Relaxed structures: PtS2 on In2Se3-oct

In the stack, the two sheets are strained by up to about 3% to share a cell.

The stack (In6Pt4S8Se9), relaxed in r2SCAN+rVV10:
27
Lattice="7.0188 0 0 3.5094 6.0785 0 0 0 26.6751" pbc="T T F"
Se 0 0 7.003
Se 3.509 2.026 7.003
Se 7.019 4.052 7.004
In 2.339 0 8.234
In 5.849 2.026 8.234
In 2.34 4.052 8.234
Se 5.849 2.026 10.75
Se 2.34 0 10.751
Se 2.339 4.052 10.752
In 4.68 0.002 12.428
In 1.171 2.024 12.428
In 4.677 4.052 12.428
Se 0.001 0 13.746
Se 3.511 2.027 13.746
Se 7.015 4.05 13.728
S 2.059 1.181 17.174
S 5.574 1.184 17.172
S 3.82 4.223 17.172
S 7.332 4.224 17.189
Pt 0.31 0.17 18.427
Pt 3.82 0.171 18.43
Pt 2.067 3.209 18.43
Pt 5.574 3.209 18.429
S 3.822 2.197 19.686
S 7.33 2.196 19.685
S 5.574 5.236 19.685
S 9.083 5.235 19.685
